Monoclinic NaAlSe2O8 from first principles

NaAlSe2O8 was built from AgAlSe2O8 (C2/m; itself a constructed crystal) by replacing Ag by Na.

Method
The geometry is from r2SCAN (our DFT code, 500 eV cutoff) under symmetry constraints. Single-point runs followed with the hybrid HSE06 (VASP). Values from PBEsol (our DFT code) follow a separate relaxation.

Computing times, on virtual CPUs of a shared AMD EPYC server
Method | k-points | One run
r2SCAN (our DFT code) | 6×6×4 | 58 s on 1 CPU
PBEsol (our DFT code) | 6×6×4 | 30 s on 1 CPU
r2SCAN+D3(BJ) (our DFT code) | 6×6×4 | 94 s on 1 CPU
rMS-RPBEl (VASP) | 6×6×4 | not given
DD-r2SCANH (VASP) | 3×3×2 | not given
HSE06 (VASP) | 3×3×2 | not given
One run is the wall time to compute the 12-atom cell from scratch, at fixed geometry with those k-points, plus any analysis of its bands, orbitals and charges, which differs between methods. One run of DD-r2SCANH (VASP) leaves out the run for its permittivity.

Properties
Property | Method and value
Band gap (eV) | r2SCAN gives 4.02, HSE06 gives 5.31, PBEsol gives 3.14
Formation energy (eV/atom) | r2SCAN gives −1.458, PBEsol gives −1.387
Volume per atom (Å³) | r2SCAN gives 12.62, PBEsol gives 12.89
Mean static permittivity | r2SCAN gives 7.3, PBEsol gives 8.0
Bulk modulus (GPa) | PBEsol gives 40

In r2SCAN the gap is indirect; the valence edge is mainly O p; the conduction edge is mainly O p, Se s, O s and Na s. The hybrid DD-r2SCANH in the program VASP disagrees on the band gap, giving 7.69 eV. rMS-RPBEl in the program VASP disagrees on the volume per atom, giving 14.13 Å³.

Stability
At 0 K, r2SCAN finds no imaginary vibration at the zone centre.

Structure
The crystal is monoclinic (C2/m). Its primitive cell in POSCAR format:
NaAlSe2O8
1.0
4.0347 -2.6544 0.0944
4.0347 2.6544 0.0944
0.1401 0 7.075
O Al Se Na
8 1 2 1
Direct
0.2288 0.2288 0.4626
0.7712 0.7712 0.5374
0.2909 0.2909 0.0746
0.7091 0.7091 0.9254
0.7687 0.2641 0.696
0.2313 0.7359 0.304
0.7359 0.2313 0.304
0.2641 0.7687 0.696
0 0 0.5
0.3638 0.3638 0.282
0.6362 0.6362 0.718
0 0 0